Relaxed crystal structures

LaCu4Fe3O12 (Im-3), relaxed in r2SCAN+U:
{"group": "Im-3", "cell": {"a": 7.329}, "sites": [["La", "2a", 0, 0, 0], ["Fe", "6b", 0, 0.5, 0.5], ["Cu", "8c", 0.25, 0.25, 0.25], ["O", "24g", 0, 0.1767, 0.3133]]}

Cu4Fe3O12 (Im-3), relaxed in r2SCAN+U:
{"group": "Im-3", "cell": {"a": 7.232}, "sites": [["Fe", "6b", 0, 0.5, 0.5], ["Cu", "8c", 0.25, 0.25, 0.25], ["O", "24g", 0, 0.1842, 0.3226]]}

Ba4CuFe3O12 (Im-3m), relaxed in r2SCAN+U:
{"group": "Im-3m", "cell": {"a": 7.921}, "sites": [["Ba", "8c", 0.25, 0.25, 0.25], ["Cu", "2a", 0, 0, 0], ["Fe", "6b", 0, 0.5, 0.5], ["O", "12d", 0.25, 0, 0.5], ["O", "12e", 0.2597, 0, 0]]}

SrCu3Fe4O12 (Im-3), relaxed in r2SCAN+U:
{"group": "Im-3", "cell": {"a": 7.385}, "sites": [["Sr", "2a", 0, 0, 0], ["Cu", "6b", 0, 0.5, 0.5], ["Fe", "8c", 0.25, 0.25, 0.25], ["O", "24g", 0, 0.1704, 0.3159]]}
